Relaxed structures: R-3m RbLuSe2(0001) on R-3m RbHoSe2(0001)

2 cells of RbLuSe2(0001) on 2 of RbHoSe2(0001), with [11-20] along [11-20]; the film is strained by +1.6% and +1.6% in the plane and −1.0% along its normal. The learned potential PET-MAD placed the film on the substrate, for up to three pairs of terminations. DFT then relaxed up to 6 Å on each side of the interface, with the rest of the substrate held and the rest of the film rigid, and the same atoms of each slab alone.

The interface (6 Ho, 6 Lu, 12 Rb and 24 Se atoms), relaxed in r2SCAN+rVV10:
48
Lattice="-2.0881 3.6167 0 -6.2643 -3.6167 0 0 0 60.48" pbc="T T F"
Rb -4.193 -0.014 6.917
Se -6.276 -1.213 9.039
Se -4.167 2.416 9.034
Ho -4.196 -2.423 10.608
Ho -2.076 1.21 10.599
Se -4.176 0 12.182
Se 0 0 12.182
Rb -6.264 -1.206 14.58
Rb -2.088 -1.206 14.58
Se -4.176 -2.411 16.977
Se -2.088 1.206 16.977
Ho -4.176 0 18.529
Ho 0 0 18.529
Se -6.264 -1.206 20.081
Se -2.088 -1.206 20.081
Rb -4.176 -2.411 22.478
Rb -2.088 1.206 22.478
Se -6.263 -3.616 24.894
Se -4.175 0.001 24.895
Ho -6.262 -1.205 26.449
Ho -4.174 2.412 26.449
Se -6.261 1.206 28.005
Se -2.085 1.207 28.005
Rb -8.347 0.003 30.408
Rb -4.171 -0.003 30.408
Se -6.259 -1.205 32.812
Se -4.17 2.411 32.813
Lu -6.258 1.206 34.313
Lu -2.082 1.206 34.313
Se -8.345 0.001 35.81
Se -4.169 0.001 35.809
Rb -6.257 -1.206 38.208
Rb -4.168 2.411 38.208
Se -6.258 1.205 40.612
Se -2.082 1.205 40.612
Lu -8.345 0.001 42.115
Lu -4.169 0.001 42.115
Se -6.256 -1.207 43.615
Se -4.168 2.41 43.615
Rb -6.257 1.206 46.018
Rb -2.08 1.206 46.018
Se -4.163 0.004 48.37
Se -2.09 3.613 48.381
Lu -6.241 -1.192 49.89
Lu -4.19 2.4 49.9
Se -6.243 1.216 51.406
Se -2.09 1.201 51.409
Rb -8.326 0.008 53.509

The strained slab of R-3m RbLuSe2(0001) alone (6 Lu, 6 Rb and 12 Se atoms), relaxed in r2SCAN+rVV10:
24
Lattice="-2.0881 3.6167 0 -6.2643 -3.6167 0 0 0 35.84" pbc="T T F"
Rb -2.089 3.611 6.577
Se -6.243 -1.198 8.635
Se -4.182 2.404 8.634
Lu -6.234 1.218 10.128
Lu -2.101 1.194 10.137
Se -8.335 0.005 11.628
Se -4.174 -0.004 11.629
Rb -6.254 -1.206 14.018
Rb -4.166 2.41 14.018
Se -6.255 1.204 16.422
Se -2.079 1.204 16.422
Lu -8.342 0 17.925
Lu -4.166 0 17.925
Se -6.253 -1.208 19.426
Se -4.165 2.409 19.426
Rb -6.254 1.205 21.828
Rb -2.078 1.205 21.828
Se -4.161 0.004 24.181
Se -2.087 3.613 24.192
Lu -6.238 -1.193 25.7
Lu -4.188 2.399 25.71
Se -6.241 1.215 27.216
Se -2.088 1.2 27.219
Rb -8.324 0.007 29.32
